Relaxed crystal structures

CdMn2S3 (Cc), relaxed in r2SCAN:
{"group": "Cc", "cell": {"a": 6.925, "b": 11.978, "c": 6.932, "beta": 109.08}, "sites": [["Cd", "4a", 0, 0.0862, 0], ["Mn", "4a", 0.0008, 0.4162, -0.0011], ["Mn", "4a", 0.0011, 0.2539, 0.5002], ["S", "4a", 0.1114, 0.4174, 0.3684], ["S", "4a", 0.132, 0.2587, 0.8696], ["S", "4a", 0.1348, 0.0912, 0.3872]]}

CdCo2S3 (Cc), relaxed in r2SCAN:
{"group": "Cc", "cell": {"a": 6.653, "b": 11.598, "c": 6.645, "beta": 108.89}, "sites": [["Cd", "4a", 0, 0.0884, 0], ["Co", "4a", 0.0009, 0.4177, 0.002], ["Co", "4a", -0.0015, 0.2562, 0.5025], ["S", "4a", 0.098, 0.4192, 0.3668], ["S", "4a", 0.1388, 0.267, 0.869], ["S", "4a", 0.1429, 0.0982, 0.401]]}

CsCd4Fe5S12 (P1), relaxed in r2SCAN:
{"group": "P1", "cell": {"a": 8.721, "b": 8.542, "c": 8.675, "alpha": 108.27, "beta": 106.59, "gamma": 107.77}, "sites": [["Cs", "1a", -0.0071, -0.0046, -0.0028], ["Fe", "1a", 0.5662, 0.0118, 0.1768], ["Fe", "1a", 0.173, 0.5606, 0.0123], ["Fe", "1a", 0.4074, 0.6358, 0.7118], ["Fe", "1a", 0.711, 0.4063, 0.6358], ["Fe", "1a", 0.3343, 0.9372, 0.481], ["Cd", "1a", 0.4779, 0.3054, 0.9255], ["Cd", "1a", 0.0158, 0.1696, 0.5556], ["Cd", "1a", 0.602, 0.6821, 0.3821], ["Cd", "1a", 0.9591, 0.4961, 0.3419], ["S", "1a", 0.3207, 0.7651, 0.9319], ["S", "1a", 0.6137, 0.5463, 0.8262], ["S", "1a", 0.9179, 0.334, 0.7852], ["S", "1a", 0.2138, 0.0291, 0.6658], ["S", "1a", 0.5237, 0.8506, 0.6289], ["S", "1a", 0.8406, 0.6208, 0.5598], ["S", "1a", 0.1867, 0.3943, 0.4677], ["S", "1a", 0.4877, 0.149, 0.4007], ["S", "1a", 0.7573, 0.9059, 0.2786], ["S", "1a", 0.1044, 0.7162, 0.2245], ["S", "1a", 0.3314, 0.4248, 0.1182], ["S", "1a", 0.6963, 0.2092, 0.0831]]}

Cd3MnFe4Ga4S16 (P1), relaxed in r2SCAN:
{"group": "P1", "cell": {"a": 6.445, "b": 5.541, "c": 19.513, "alpha": 89.95, "beta": 92.98, "gamma": 64.5}, "sites": [["Mn", "1a", -0.0056, 0.0047, -0.0001], ["Cd", "1a", 0.4892, 0.7562, 0.247], ["Cd", "1a", 0.0014, 0.5, 0.5], ["Cd", "1a", 0.5104, 0.2412, 0.7517], ["Fe", "1a", 0.2402, 0.3793, 0.1204], ["Fe", "1a", 0.7606, 0.6173, 0.8783], ["Fe", "1a", 0.6196, 0.6963, 0.0598], ["Fe", "1a", 0.1329, 0.9272, 0.8159], ["Ga", "1a", 0.745, 0.1287, 0.3735], ["Ga", "1a", 0.2544, 0.8738, 0.6264], ["Ga", "1a", 0.1179, 0.4432, 0.3105], ["Ga", "1a", 0.6283, 0.1856, 0.5629], ["S", "1a", 0.929, 0.3131, 0.092], ["S", "1a", 0.6835, 0.8905, 0.967], ["S", "1a", 0.3192, 0.5965, 0.0364], ["S", "1a", 0.0569, 0.2216, 0.902], ["S", "1a", 0.4249, 0.059, 0.3489], ["S", "1a", 0.1558, 0.6458, 0.2139], ["S", "1a", 0.8315, 0.317, 0.2815], ["S", "1a", 0.5518, 0.9919, 0.1427], ["S", "1a", 0.9345, 0.803, 0.6022], ["S", "1a", 0.6618, 0.398, 0.4666], ["S", "1a", 0.3417, 0.06, 0.5342], ["S", "1a", 0.0639, 0.7368, 0.3973], ["S", "1a", 0.4425, 0.5603, 0.8513], ["S", "1a", 0.1725, 0.1371, 0.7201], ["S", "1a", 0.8519, 0.8045, 0.79], ["S", "1a", 0.5741, 0.4801, 0.6495]]}

Cd3MnFe4Ga4S16 (P1), relaxed in HSE06:
{"group": "P1", "cell": {"a": 6.492, "b": 5.585, "c": 19.677, "alpha": 89.98, "beta": 92.91, "gamma": 64.5}, "sites": [["Mn", "1a", -0.0028, 0.0032, -0.0006], ["Cd", "1a", 0.4941, 0.7537, 0.2485], ["Cd", "1a", 0.0014, 0.5, 0.4997], ["Cd", "1a", 0.5059, 0.2461, 0.75], ["Fe", "1a", 0.2443, 0.3777, 0.1221], ["Fe", "1a", 0.7571, 0.6211, 0.8767], ["Fe", "1a", 0.6225, 0.6936, 0.0607], ["Fe", "1a", 0.1302, 0.9315, 0.8138], ["Ga", "1a", 0.7478, 0.1274, 0.3739], ["Ga", "1a", 0.2537, 0.8746, 0.6249], ["Ga", "1a", 0.1214, 0.4414, 0.3115], ["Ga", "1a", 0.6279, 0.1865, 0.5621], ["S", "1a", 0.9323, 0.312, 0.0928], ["S", "1a", 0.683, 0.8875, 0.9674], ["S", "1a", 0.3238, 0.5919, 0.037], ["S", "1a", 0.0555, 0.2237, 0.9001], ["S", "1a", 0.4286, 0.0604, 0.3486], ["S", "1a", 0.1633, 0.6416, 0.2157], ["S", "1a", 0.8348, 0.3188, 0.2834], ["S", "1a", 0.5545, 0.9874, 0.1446], ["S", "1a", 0.9344, 0.8069, 0.6001], ["S", "1a", 0.6662, 0.3941, 0.4667], ["S", "1a", 0.341, 0.0643, 0.5342], ["S", "1a", 0.0627, 0.7351, 0.3974], ["S", "1a", 0.439, 0.5616, 0.8492], ["S", "1a", 0.1736, 0.1361, 0.7183], ["S", "1a", 0.8455, 0.813, 0.7884], ["S", "1a", 0.5692, 0.481, 0.6479]]}

Cd3Fe5Ga4S16 (P1), relaxed in r2SCAN:
{"group": "P1", "cell": {"a": 6.44, "b": 5.512, "c": 19.441, "alpha": 89.97, "beta": 93.37, "gamma": 64.63}, "sites": [["Fe", "1a", -0.0056, 0.0047, -0.0001], ["Cd", "1a", 0.481, 0.7599, 0.2453], ["Cd", "1a", -0.0009, 0.4997, 0.4999], ["Cd", "1a", 0.5155, 0.2356, 0.7527], ["Fe", "1a", 0.2343, 0.3811, 0.1189], ["Fe", "1a", 0.7663, 0.6129, 0.8791], ["Fe", "1a", 0.6153, 0.6973, 0.0574], ["Fe", "1a", 0.1385, 0.9216, 0.8185], ["Ga", "1a", 0.7384, 0.1302, 0.373], ["Ga", "1a", 0.2537, 0.8727, 0.6279], ["Ga", "1a", 0.1108, 0.4443, 0.3097], ["Ga", "1a", 0.6269, 0.1849, 0.5634], ["S", "1a", 0.9194, 0.3092, 0.0873], ["S", "1a", 0.6943, 0.8945, 0.9687], ["S", "1a", 0.3103, 0.6111, 0.0336], ["S", "1a", 0.0641, 0.2055, 0.9052], ["S", "1a", 0.4182, 0.059, 0.3485], ["S", "1a", 0.1461, 0.6481, 0.2123], ["S", "1a", 0.8232, 0.3186, 0.2803], ["S", "1a", 0.5455, 0.9954, 0.1416], ["S", "1a", 0.9337, 0.801, 0.6029], ["S", "1a", 0.6576, 0.3992, 0.4665], ["S", "1a", 0.3392, 0.0589, 0.5349], ["S", "1a", 0.0588, 0.7383, 0.3968], ["S", "1a", 0.4503, 0.5521, 0.8532], ["S", "1a", 0.1745, 0.1348, 0.7222], ["S", "1a", 0.8581, 0.7961, 0.7906], ["S", "1a", 0.5754, 0.4787, 0.6505]]}

Cd5Mn2Fe8Ga6S28 (P1), relaxed in r2SCAN:
{"group": "P1", "cell": {"a": 6.442, "b": 5.533, "c": 34.378, "alpha": 89.97, "beta": 97.39, "gamma": 64.55}, "sites": [["Mn", "1a", 0.0042, -0.0011, 0.0021], ["Mn", "1a", 0.1279, 0.4369, 0.2842], ["Cd", "1a", 0.5723, 0.7085, 0.1429], ["Cd", "1a", 0.6949, 0.1531, 0.4256], ["Cd", "1a", 0.2806, 0.8602, 0.5705], ["Cd", "1a", 0.8672, 0.5663, 0.7153], ["Cd", "1a", 0.4481, 0.2711, 0.8598], ["Fe", "1a", 0.2833, 0.3583, 0.071], ["Fe", "1a", 0.8582, 0.0675, 0.2142], ["Fe", "1a", 0.4084, 0.7947, 0.3532], ["Fe", "1a", 0.7345, 0.6291, 0.9323], ["Fe", "1a", 0.646, 0.6817, 0.0362], ["Fe", "1a", 0.2122, 0.3854, 0.1788], ["Fe", "1a", 0.7705, 0.1204, 0.3183], ["Fe", "1a", 0.0888, 0.9481, 0.8965], ["Ga", "1a", -0.0132, 0.5075, 0.4982], ["Ga", "1a", 0.5712, 0.2143, 0.6432], ["Ga", "1a", 0.1559, 0.922, 0.7881], ["Ga", "1a", 0.3417, 0.8309, 0.462], ["Ga", "1a", 0.926, 0.5369, 0.6067], ["Ga", "1a", 0.5117, 0.2429, 0.7517], ["S", "1a", 0.9644, 0.2938, 0.0549], ["S", "1a", 0.6833, 0.8896, 0.9831], ["S", "1a", 0.3393, 0.5837, 0.0226], ["S", "1a", 0.0377, 0.23, 0.9459], ["S", "1a", 0.532, 0.0127, 0.1996], ["S", "1a", 0.2299, 0.5963, 0.1247], ["S", "1a", 0.9243, 0.264, 0.1632], ["S", "1a", 0.6018, 0.9653, 0.0838], ["S", "1a", 0.089, 0.7323, 0.3369], ["S", "1a", 0.8074, 0.3276, 0.2651], ["S", "1a", 0.4634, 0.0235, 0.305], ["S", "1a", 0.161, 0.6678, 0.2281], ["S", "1a", 0.6597, 0.4409, 0.484], ["S", "1a", 0.3512, 0.048, 0.4067], ["S", "1a", 0.0468, 0.7087, 0.4454], ["S", "1a", 0.7268, 0.4041, 0.3658], ["S", "1a", 0.2437, 0.1485, 0.629], ["S", "1a", 0.9308, 0.7634, 0.5515], ["S", "1a", 0.6305, 0.4159, 0.5905], ["S", "1a", 0.3128, 0.1123, 0.5117], ["S", "1a", 0.8292, 0.854, 0.774], ["S", "1a", 0.5168, 0.4697, 0.6966], ["S", "1a", 0.2166, 0.1214, 0.7352], ["S", "1a", 0.8976, 0.8189, 0.6563], ["S", "1a", 0.4085, 0.5758, 0.9169], ["S", "1a", 0.1007, 0.172, 0.8417], ["S", "1a", 0.8003, 0.8285, 0.8817], ["S", "1a", 0.4825, 0.525, 0.8013]]}

Cd5Mn2Fe8Ga6S28 (I-42m), relaxed in r2SCAN:
{"group": "I-42m", "cell": {"a": 5.225, "c": 78.969}, "sites": [["Cd", "2a", 0, 0, 0], ["Cd", "4e", 0, 0, 0.1399], ["Cd", "4e", 0, 0, 0.2868], ["Mn", "4e", 0, 0, 0.4302], ["Fe", "8h", 0, 0.5, 0.0359], ["Fe", "8h", 0, 0.5, 0.1037], ["Ga", "8h", 0, 0.5, 0.1765], ["Ga", "4d", 0, 0.5, 0.25], ["S", "8i", 0.2688, 0.2688, 0.0197], ["S", "8i", 0.272, 0.272, 0.1593], ["S", "8i", 0.2714, 0.2714, 0.3063], ["S", "8i", 0.2613, 0.2613, 0.4478], ["S", "8i", 0.2609, 0.2609, 0.5875], ["S", "8i", 0.2712, 0.2712, 0.7328], ["S", "8i", 0.2676, 0.2676, 0.8801]]}
